Relaxed structures from a DFT study of interstitial H near the interface of SiO2 on the polar faces of 4H-SiC (model 3)

They can include metastable forms and reference structures, such as a clean host or a free molecule. Learned potentials proposed many of the starting structures, and made any amorphous part.

A periodic cell (C182H17O124Si238, charge +1), relaxed in HSE06:
561
Lattice="10.6704 11.089 0 -11.524 11.089 0 -0.2774 0.1456 26.3739" pbc="T T T"
C 4.119 4.498 0.607
C 3.271 7.489 0.595
C 3.687 15.582 0.616
C 2.846 18.57 0.594
C -0.97 3.015 0.74
C -5.591 9.642 0.688
C 5.505 9.651 0.687
C -3.494 11.876 0.68
C 7.605 11.881 0.678
C -6.497 12.615 0.706
C 4.599 12.616 0.712
C -1.396 14.102 0.738
C -4.39 14.856 0.679
C 6.702 14.854 0.69
C 0.036 0.055 0.755
C 1.954 2.184 0.754
C 1.152 5.222 0.754
C -1.804 5.969 0.799
C -4.789 6.708 0.772
C 6.31 6.714 0.767
C 0.332 8.173 0.801
C -2.587 8.98 0.82
C 8.51 8.98 0.822
C -8.687 10.413 0.838
C 2.409 10.414 0.84
C -0.391 11.143 0.757
C 1.528 13.272 0.758
C 0.724 16.311 0.755
C -2.23 17.059 0.8
C -0.095 19.263 0.799
Si -7.813 13.843 1.237
Si 3.283 13.84 1.247
Si 0.724 3.499 1.345
Si -2.253 4.244 1.327
Si 2.864 5.744 1.267
Si -6.089 7.939 1.307
Si 5.009 7.946 1.304
Si -6.912 10.884 1.283
Si 4.184 10.887 1.29
Si -1.754 12.353 1.279
Si 9.343 12.355 1.282
Si -4.788 13.118 1.309
Si 6.308 13.117 1.317
Si 0.298 14.587 1.344
Si -2.677 15.334 1.323
Si -5.678 16.074 1.302
Si 5.415 16.07 1.311
Si 2.435 16.828 1.272
Si -0.108 6.457 1.374
Si -3.072 7.205 1.353
Si 2.027 8.661 1.38
Si -0.87 9.446 1.412
Si -3.924 10.181 1.371
Si 7.174 10.185 1.37
Si -0.534 17.547 1.374
Si -3.497 18.296 1.354
Si 1.602 19.748 1.375
Si -1.297 20.536 1.412
Si -9.901 11.634 1.626
Si 1.196 11.634 1.629
C 0.746 3.499 3.237
C -2.245 4.237 3.222
C 2.883 5.732 3.181
C -3.083 7.216 3.237
C -6.09 7.94 3.204
C 5.007 7.944 3.201
C -3.932 10.161 3.243
C 7.166 10.164 3.243
C -6.93 10.888 3.2
C 4.166 10.888 3.204
C -1.794 12.364 3.203
C 9.302 12.366 3.206
C -4.797 13.112 3.2
C 6.299 13.11 3.206
C 3.293 13.85 3.173
C -7.803 13.852 3.167
C 0.319 14.588 3.236
C -2.67 15.328 3.218
C -5.667 16.072 3.194
C 5.429 16.069 3.201
C 2.456 16.82 3.184
C -3.509 18.307 3.237
C -0.099 6.459 3.258
C 2.038 8.667 3.267
C -0.921 9.425 3.289
C -0.525 17.55 3.257
C 1.612 19.756 3.264
C -1.347 20.517 3.29
C -9.91 11.633 3.417
C 1.186 11.632 3.419
Si 2.457 4.004 3.825
Si -3.524 5.474 3.839
Si 4.582 6.218 3.828
Si -4.376 8.431 3.848
Si 6.721 8.434 3.848
Si -5.223 11.386 3.838
Si 5.873 11.387 3.848
Si -3.081 13.6 3.827
Si 8.011 13.598 3.839
Si -6.088 14.348 3.81
Si 5.008 14.344 3.822
Si 2.031 15.091 3.83
Si -3.949 16.566 3.834
Si 4.154 17.304 3.834
Si 0.309 1.794 3.908
Si -0.535 4.737 3.862
Si 1.609 6.945 3.872
Si -1.373 7.696 3.881
Si -7.356 9.168 3.858
Si 3.741 9.17 3.862
Si 0.767 9.886 3.947
Si -2.218 10.652 3.871
Si 8.878 10.654 3.874
Si -8.18 12.138 3.881
Si 2.916 12.137 3.889
Si -0.116 12.883 3.906
Si -0.959 15.827 3.859
Si 1.183 18.034 3.871
Si -1.799 18.787 3.88
Si 0.34 20.976 3.946
C 2.462 4.002 5.733
C -3.521 5.475 5.736
C 4.585 6.219 5.727
C -4.377 8.427 5.743
C 6.72 8.429 5.742
C -5.22 11.384 5.735
C 5.873 11.383 5.742
C -3.078 13.604 5.727
C 8.01 13.601 5.738
C -6.079 14.348 5.714
C 5.015 14.345 5.721
C 2.035 15.091 5.734
C -3.947 16.566 5.732
C 4.159 17.305 5.731
C 0.321 1.788 5.79
C -0.525 4.74 5.757
C 1.611 6.951 5.766
C -1.378 7.695 5.772
C -7.357 9.171 5.756
C 3.738 9.174 5.758
C 0.761 9.901 5.82
C -2.228 10.647 5.764
C 8.869 10.648 5.767
C -8.192 12.135 5.772
C 2.902 12.135 5.774
C -0.105 12.878 5.786
C -0.95 15.832 5.753
C 1.185 18.042 5.765
C -1.804 18.787 5.771
C 0.335 20.992 5.822
Si -4.787 13.116 6.312
Si 6.296 13.111 6.348
Si -7.782 13.867 6.349
Si -2.656 15.338 6.346
Si -5.659 16.079 6.34
Si 5.438 16.071 6.347
Si 0.757 3.515 6.382
Si -2.234 4.242 6.355
Si 2.888 5.723 6.373
Si -0.095 6.465 6.387
Si -3.089 7.198 6.365
Si -6.082 7.932 6.369
Si 5.013 7.939 6.368
Si 2.041 8.669 6.409
Si -0.953 9.413 6.41
Si -3.938 10.144 6.362
Si 7.155 10.15 6.369
Si -6.923 10.888 6.362
Si 4.172 10.894 6.382
Si -9.913 11.643 6.402
Si 1.186 11.642 6.402
Si -1.805 12.372 6.375
Si 9.285 12.374 6.383
Si 3.315 13.863 6.367
Si 0.333 14.604 6.381
Si 2.461 16.81 6.374
Si -0.521 17.557 6.385
Si -3.516 18.293 6.363
Si 1.614 19.758 6.407
Si -1.381 20.506 6.411
C -2.224 4.247 8.238
C -3.084 7.201 8.25
C -4.765 13.118 8.207
C 6.294 13.107 8.231
C -7.772 13.857 8.248
C 3.306 13.861 8.249
C -2.646 15.342 8.229
C -5.662 16.078 8.23
C 5.435 16.073 8.234
C -3.51 18.294 8.247
C 0.767 3.516 8.275
C 2.885 5.721 8.268
C -0.089 6.475 8.279
C -6.087 7.932 8.259
C 5.009 7.934 8.258
C -9.057 8.677 8.299
C 2.035 8.673 8.298
C -0.952 9.418 8.3
C -3.938 10.136 8.253
C 7.157 10.14 8.257
C -6.922 10.89 8.26
C 4.162 10.891 8.263
C -9.913 11.646 8.303
C 1.179 11.643 8.296
C -1.801 12.368 8.251
C 9.292 12.369 8.259
C 0.336 14.603 8.271
C 2.456 16.813 8.265
C -0.514 17.567 8.276
C -1.377 20.511 8.303
Si -6.457 12.624 8.722
Si -3.941 3.751 8.831
Si -3.496 11.86 8.844
Si -4.358 14.863 8.813
Si 2.037 2.288 8.915
Si -0.951 3.003 8.873
Si 4.157 4.493 8.887
Si 1.18 5.243 8.913
Si -1.797 5.978 8.878
Si -4.788 6.707 8.864
Si 6.309 6.72 8.861
Si 3.307 7.44 8.921
Si 0.33 8.196 8.944
Si -2.65 8.91 8.916
Si -5.644 9.646 8.882
Si 5.444 9.659 8.881
Si -8.64 10.398 8.915
Si 2.458 10.402 8.915
Si -0.53 11.144 8.925
Si 10.561 11.147 8.931
Si 7.581 11.871 8.859
Si 4.576 12.625 8.868
Si 1.614 13.371 8.915
Si -1.374 14.093 8.865
Si 3.725 15.576 8.885
Si 0.754 16.328 8.909
Si -2.221 17.075 8.872
Si 2.88 18.523 8.922
Si -0.097 19.286 8.944
Si -3.081 20.007 8.917
H -7.535 12.585 10.188
C -3.938 3.753 10.693
C -4.782 6.711 10.741
C -3.547 11.86 10.713
C 7.574 11.858 10.729
C -1.384 14.08 10.742
C -4.377 14.851 10.674
C -5.21 17.809 10.738
C -0.114 0.068 10.841
C -0.951 2.993 10.751
C 4.14 4.496 10.787
C 1.171 5.246 10.813
C -1.782 5.985 10.762
C 3.294 7.437 10.83
C -2.647 8.905 10.828
C -5.657 9.638 10.77
C 5.438 9.652 10.765
C -8.645 10.402 10.816
C 2.448 10.408 10.808
C -0.553 11.156 10.834
C -6.608 12.593 10.786
C 4.562 12.624 10.75
C -9.471 13.386 10.842
C 1.612 13.378 10.822
C 3.713 15.577 10.777
C 0.744 16.331 10.807
C -2.211 17.074 10.755
C 2.866 18.519 10.831
C -3.071 19.995 10.83
C 0.332 8.212 10.863
C -0.096 19.298 10.863
Si -4.791 13.136 11.243
Si -2.223 4.248 11.304
Si -5.228 4.981 11.298
Si 6.29 13.109 11.274
Si -2.644 15.339 11.293
Si -5.654 16.091 11.3
Si 0.725 3.526 11.415
Si -3.079 7.157 11.432
Si -6.079 7.901 11.39
Si 5.019 7.925 11.386
Si -3.947 10.132 11.382
Si 7.15 10.14 11.381
Si -6.937 10.818 11.438
Si 4.165 10.894 11.387
Si -9.926 11.648 11.449
Si 1.171 11.652 11.433
Si -1.867 12.385 11.415
Si 9.233 12.383 11.425
Si 0.306 14.605 11.403
Si -3.503 18.251 11.43
Si 2.858 5.72 11.481
Si -0.094 6.484 11.463
Si -9.058 8.686 11.495
Si 2.043 8.703 11.492
Si -0.953 9.439 11.511
Si 3.329 13.868 11.465
Si 2.439 16.787 11.474
Si -0.518 17.566 11.459
Si -1.38 20.528 11.514
Si -7.811 13.949 11.571
C -4.854 13.087 13.042
C -2.196 4.26 13.124
C -5.249 4.989 13.111
C 6.283 13.088 13.081
C -2.627 15.345 13.111
C -5.677 16.082 13.109
C 0.7 3.528 13.294
C -6.077 7.88 13.261
C 5.023 7.886 13.256
C -3.965 10.112 13.251
C 7.135 10.112 13.253
C -6.917 10.876 13.297
C 4.184 10.888 13.268
C -9.925 11.685 13.326
C 1.168 11.686 13.313
C -1.933 12.394 13.335
C 9.176 12.396 13.347
C 0.271 14.612 13.281
C 2.855 5.686 13.44
C -0.069 6.497 13.38
C -3.077 7.109 13.354
C -9.024 8.724 13.428
C 2.076 8.731 13.425
C 3.361 13.875 13.442
C 2.429 16.767 13.432
C -0.497 17.58 13.376
C -3.503 18.196 13.354
C -0.95 9.467 13.468
C -7.742 13.887 13.49
C -1.376 20.555 13.472
Si 0.226 1.805 13.841
Si -2.825 2.661 13.847
Si -4.363 8.35 13.834
Si 6.735 8.356 13.833
Si -5.204 11.422 13.763
Si 5.892 11.426 13.764
Si -0.201 12.892 13.829
Si -3.259 13.744 13.817
Si -0.597 4.773 13.889
Si -3.57 5.266 13.869
Si 4.626 6.149 13.86
Si -8.18 12.112 13.934
Si 2.925 12.118 13.912
Si -5.882 14.403 13.882
Si 5.215 14.392 13.876
Si -1.021 15.853 13.88
Si -3.993 16.356 13.861
Si 4.199 17.224 13.86
Si 1.639 7.011 14.039
Si -1.392 7.691 14.008
Si -7.251 9.147 13.975
Si 3.852 9.169 13.958
Si -2.326 10.664 13.987
Si 8.769 10.667 13.991
Si 1.951 15.003 14.033
Si 1.214 18.085 14.036
Si -1.816 18.776 14.007
Si 2.363 3.935 14.065
Si -10.301 9.996 14.069
Si 0.8 10.003 14.062
C -3.943 3.733 15.088
C -4.369 14.805 15.071
O 0.075 1.875 15.449
O 6.02 11.649 15.376
O -5.053 11.682 15.367
O -0.359 12.963 15.437
O -0.901 4.846 15.517
O -6.242 5.937 15.468
O 4.86 5.931 15.463
H -1.412 7.665 15.489
O -4.39 8.256 15.456
O 6.707 8.251 15.455
O 2.983 11.935 15.532
O -1.338 15.927 15.506
H -1.835 18.747 15.488
O -6.871 9.133 15.597
O 4.232 9.142 15.584
O -2.643 10.68 15.617
O 8.452 10.683 15.622
O -8.115 11.937 15.551
O 2.023 3.647 15.684
O 1.756 7.21 15.673
O -10.095 10.254 15.71
O 1.003 10.254 15.703
O 1.604 14.723 15.659
O 1.338 18.296 15.668
H -3.94 3.726 16.173
H -4.35 14.782 16.155
Si -3.983 11.111 16.441
Si 7.105 11.105 16.442
Si 0.985 2.655 16.525
Si -5.542 8.739 16.485
Si 5.554 8.742 16.48
Si 0.565 13.74 16.505
Si -9.147 11.264 16.602
Si 1.959 11.265 16.588
Si -0.595 4.897 17.105
Si 4.712 6.045 17.061
Si -1.022 15.981 17.092
Si 4.287 17.132 17.066
Si 1.858 6.765 17.228
Si 1.432 17.852 17.225
O 6.3 9.948 17.261
O -4.805 9.961 17.251
O -9.844 12.544 17.334
O 1.256 12.542 17.318
O -0.029 3.434 17.508
O 0.596 5.865 17.497
O 3.176 5.886 17.469
O -5.868 7.525 17.495
O 5.22 7.527 17.488
O -3.603 12.283 17.461
O 7.475 12.29 17.452
O -0.446 14.523 17.492
O 0.164 16.956 17.479
O 2.751 16.977 17.476
O -8.399 10.541 17.818
O 2.709 10.545 17.807
O -6.023 15.94 17.782
O 5.077 15.941 17.79
O -1.772 5.515 18.031
O -2.201 16.598 18.018
O 1.825 7.853 18.419
O 1.391 18.939 18.418
Si 7.178 12.749 18.95
Si -3.914 12.752 18.955
O -4.489 14.258 18.983
O 6.62 14.262 18.997
Si -5.798 15.182 19.19
Si 5.31 15.188 19.199
O -0.58 7.658 19.43
Si -8.525 10.537 19.434
Si 2.587 10.539 19.422
Si -1.902 17.365 19.444
O -1.013 18.736 19.431
Si -1.474 6.29 19.453
O -7.055 14.257 19.616
O 4.054 14.266 19.633
Si 0.917 8.226 19.723
O -4.983 11.766 19.68
O 6.101 11.772 19.675
Si 0.484 19.305 19.725
O -9.941 9.826 19.844
O 1.167 9.835 19.836
O -2.523 12.698 19.78
O 8.575 12.662 19.763
O -7.268 9.628 19.918
O 3.84 9.622 19.908
O -2.923 6.718 19.997
O -3.351 17.778 20.003
O -8.47 12.034 20.064
O 2.647 12.034 20.056
O -5.09 5.222 20.324
O -5.533 16.3 20.32
O -0.702 5.196 20.378
O -1.117 16.263 20.351
O -5.231 7.871 20.503
O 5.871 7.858 20.516
Si -4.322 6.567 20.776
Si -7.677 13.274 20.754
Si 3.429 13.272 20.76
Si -4.752 17.635 20.782
Si -6.323 8.941 21.035
Si 4.78 8.938 21.033
O 1.365 7.633 21.172
O 0.938 18.709 21.171
Si -5.241 11.692 21.289
Si 5.858 11.69 21.287
Si 8.642 12.744 21.369
Si -2.469 12.781 21.387
O -5.511 10.163 21.74
O 5.593 10.16 21.735
O -6.496 12.631 21.656
O 4.607 12.629 21.666
O -8.589 14.155 21.746
O -1.63 3.142 21.796
Si -0.739 4.476 21.822
O 2.506 14.142 21.753
O -2.1 14.276 21.823
Si -1.164 15.584 21.814
O -7.286 8.14 22.044
O 3.811 8.152 22.046
O 9.692 11.698 21.997
O -1.403 11.751 22.014
O -3.921 12.333 21.972
O 7.185 12.323 21.963
O 2.803 5.716 22.099
O 2.376 16.79 22.096
Si 2.474 7.291 22.302
Si 2.049 18.365 22.299
O 0.709 4.158 22.433
O -3.98 6.397 22.352
O 0.276 15.235 22.424
O -4.413 17.445 22.357
Si 2.307 4.267 22.619
Si 1.874 15.344 22.62
O -1.484 5.484 22.816
O -1.872 16.652 22.777
O 8.783 9.596 23.279
O -2.35 9.651 23.279
Si -2.858 5.998 23.432
Si 9.508 11.034 23.449
Si -3.271 17.062 23.423
Si -1.598 11.073 23.459
O 2.025 7.611 23.863
O 1.607 18.677 23.864
O -11.219 11.043 24.123
O -0.129 11.046 24.128
O 2.717 4.195 24.201
O 2.27 15.277 24.206
O -2.402 7.284 24.278
O -2.897 18.336 24.322
Si -3.019 8.738 24.432
Si -3.457 19.816 24.438
O -3.406 4.974 24.524
O 6.46 8.657 24.533
O -2.501 11.933 24.477
O 8.589 11.878 24.464
O -3.736 15.955 24.476
O -4.623 8.606 24.551
O -6.239 15.244 24.616
O 4.826 15.159 24.638
O -7.117 9.088 24.699
O 3.965 9.119 24.701
O -5.128 11.082 24.681
O 5.936 11.137 24.692
O -4.427 13.498 24.683
O 6.776 13.545 24.674
O 4.074 6.414 24.772
O 3.658 17.472 24.774
Si 3.917 4.831 25.11
Si -7.916 7.713 25.056
Si 3.171 7.741 25.056
Si 3.479 15.891 25.117
Si -5.699 9.657 25.208
Si 5.384 9.695 25.205
Si -3.938 12.074 25.202
Si 7.167 12.089 25.197
Si -4.767 14.961 25.197
Si 6.318 14.969 25.211
Si -10.702 11.488 25.574
Si 0.396 11.488 25.578
O 1.363 1.969 25.73
O 0.939 13.056 25.733
O -2.539 9.413 25.812
O 8.56 9.4 25.813
O -9.354 10.557 25.806
O 1.741 10.554 25.808
H -1.213 3.183 26.016
H 0.818 5.36 26.03
H 6.051 6.865 26.046
H -6.766 12.743 25.982
H 4.328 12.745 25.988
H -1.637 14.272 26.014
H 0.392 16.45 26.031
H -2.052 6.134 26.084
H -5.046 6.854 26.052
H 0.054 8.33 26.078
H -2.477 17.225 26.084
H -0.372 19.42 26.077
